Relaxed crystal structures

La2Pd12Si7 (P-3), relaxed in r2SCAN:
{"group": "P-3", "cell": {"a": 9.992, "c": 3.924}, "sites": [["La", "2d", "1/3", "2/3", 0.2516], ["Pd", "6g", 0.059, 0.4384, 0.7484], ["Pd", "6g", 0.1119, 0.255, 0.2493], ["Si", "1a", 0, 0, 0], ["Si", "6g", 0.1107, 0.71, 0.7496]]}

FePdSi (Pnma), relaxed in r2SCAN:
{"group": "Pnma", "cell": {"a": 6.74, "b": 3.182, "c": 7.289}, "sites": [["Pd", "4c", 0.0588, 0.25, 0.6595], ["Fe", "4c", 0.108, 0.25, 0.0669], ["Si", "4c", 0.7466, 0.25, 0.1377]]}

FePdSi (Pnma), no spin, relaxed in r2SCAN:
{"group": "Pnma", "cell": {"a": 5.841, "b": 3.715, "c": 6.875}, "sites": [["Pd", "4c", 0.0324, 0.25, 0.6742], ["Fe", "4c", 0.1495, 0.25, 0.0601], ["Si", "4c", 0.7726, 0.25, 0.1241]]}

VPdSi (Pnma), relaxed in r2SCAN:
{"group": "Pnma", "cell": {"a": 6.151, "b": 3.821, "c": 7.269}, "sites": [["V", "4c", 0.0294, 0.25, 0.6755], ["Pd", "4c", 0.1489, 0.25, 0.0629], ["Si", "4c", 0.7554, 0.25, 0.1248]]}

TiVPd2Si2 (P21/m), relaxed in r2SCAN:
{"group": "P2_1/m", "cell": {"a": 6.225, "b": 3.793, "c": 7.336, "beta": 90.23}, "sites": [["V", "2e", 0.0305, 0.25, 0.6742], ["Ti", "2e", 0.5289, 0.25, 0.824], ["Pd", "2e", 0.1475, 0.25, 0.0649], ["Pd", "2e", 0.6491, 0.25, 0.4398], ["Si", "2e", 0.7592, 0.25, 0.1275], ["Si", "2e", 0.252, 0.25, 0.3764]]}

CoPdSi (P-62m), relaxed in r2SCAN:
{"group": "P-62m", "cell": {"a": 6.057, "c": 3.587}, "sites": [["Co", "3f", 0.246, 0, 0], ["Pd", "3g", 0.5948, 0, 0.5], ["Si", "2c", "1/3", "2/3", 0], ["Si", "1b", 0, 0, 0.5]]}

Co3Pd3GeSi2 (P-62m), relaxed in r2SCAN:
{"group": "P-62m", "cell": {"a": 6.097, "c": 3.641}, "sites": [["Co", "3f", 0.2511, 0, 0], ["Pd", "3g", 0.5864, 0, 0.5], ["Si", "2c", "1/3", "2/3", 0], ["Ge", "1b", 0, 0, 0.5]]}

CoPd5Si3 (Amm2), relaxed in r2SCAN:
{"group": "Amm2", "cell": {"a": 3.509, "b": 11.148, "c": 6.293}, "sites": [["Co", "2a", 0, 0, 0.255], ["Pd", "4d", 0, 0.1323, 0.8685], ["Pd", "2b", 0.5, 0, 0.5937], ["Pd", "4e", 0.5, 0.3125, 0.7183], ["Si", "4d", 0, 0.1611, 0.4922], ["Si", "2b", 0.5, 0, 0.0102]]}

CoPd5Si3 (Amm2), relaxed in PBEsol:
{"group": "Amm2", "cell": {"a": 3.532, "b": 11.018, "c": 6.182}, "sites": [["Co", "2a", 0, 0, 0.255], ["Pd", "4d", 0, 0.1309, 0.8668], ["Pd", "2b", 0.5, 0, 0.5935], ["Pd", "4e", 0.5, 0.3061, 0.7076], ["Si", "4d", 0, 0.1601, 0.4855], ["Si", "2b", 0.5, 0, 0.0172]]}

Pd2CoSi (Pnma), relaxed in r2SCAN:
{"group": "Pnma", "cell": {"a": 5.62, "b": 7.387, "c": 5.291}, "sites": [["Pd", "8d", 0.1814, 0.0484, 0.3125], ["Co", "4c", -0.0063, 0.25, 0.9182], ["Si", "4c", 0.897, 0.25, 0.4883]]}

La3Co2Pd18Si6 (Immm), relaxed in r2SCAN:
{"group": "Immm", "cell": {"a": 8.719, "b": 8.622, "c": 12.415}, "sites": [["La", "2a", 0, 0, 0], ["La", "4j", 0.5, 0, 0.2555], ["Co", "4e", 0.37, 0, 0], ["Pd", "4g", 0, 0.346, 0], ["Pd", "16o", 0.1826, 0.1674, 0.172], ["Pd", "8m", 0.2258, 0, 0.3872], ["Pd", "8l", 0, 0.2341, 0.3861], ["Si", "8n", 0.2692, 0.2624, 0], ["Si", "4i", 0, 0, 0.2667]]}

Ca2CoPd2Si (C2/m), relaxed in PBEsol:
{"group": "C2/m", "cell": {"a": 8.682, "b": 5.507, "c": 4.818, "beta": 119.39}, "sites": [["Ca", "4i", 0.3679, 0, 0.6155], ["Pd", "4e", 0.25, 0.25, 0], ["Co", "2c", 0, 0, 0.5], ["Si", "2a", 0, 0, 0]]}

Ca6CoPd8Si3 (C2/m), relaxed in PBEsol:
{"group": "C2/m", "cell": {"a": 8.62, "b": 16.616, "c": 5.016, "beta": 119.32}, "sites": [["Ca", "4i", 0.3664, 0, 0.6147], ["Ca", "8j", 0.3721, 0.3344, 0.6259], ["Pd", "4e", 0.25, 0.25, 0], ["Pd", "8j", 0.2441, 0.0829, -0.0178], ["Pd", "4h", 0, 0.335, 0.5], ["Co", "2c", 0, 0, 0.5], ["Si", "2a", 0, 0, 0], ["Si", "4g", 0, 0.3343, 0]]}

TiVPd2Si2 (Pmn21), relaxed in r2SCAN:
{"group": "Pmn2_1", "cell": {"a": 3.789, "b": 6.233, "c": 7.326}, "sites": [["V", "2a", 0, 0.7813, 0.675], ["Ti", "2a", 0, 0.2783, 0.8243], ["Pd", "2a", 0, 0.897, 0.0644], ["Pd", "2a", 0, 0.398, 0.4401], ["Si", "2a", 0, 0.5004, 0.1282], ["Si", "2a", 0, 0.0091, 0.3767]]}

Sr2CoPd2Si (C2/m), relaxed in r2SCAN:
{"group": "C2/m", "cell": {"a": 9.326, "b": 5.805, "c": 5.015, "beta": 120.68}, "sites": [["Sr", "4i", 0.3692, 0, 0.6174], ["Pd", "4e", 0.25, 0.25, 0], ["Co", "2c", 0, 0, 0.5], ["Si", "2a", 0, 0, 0]]}
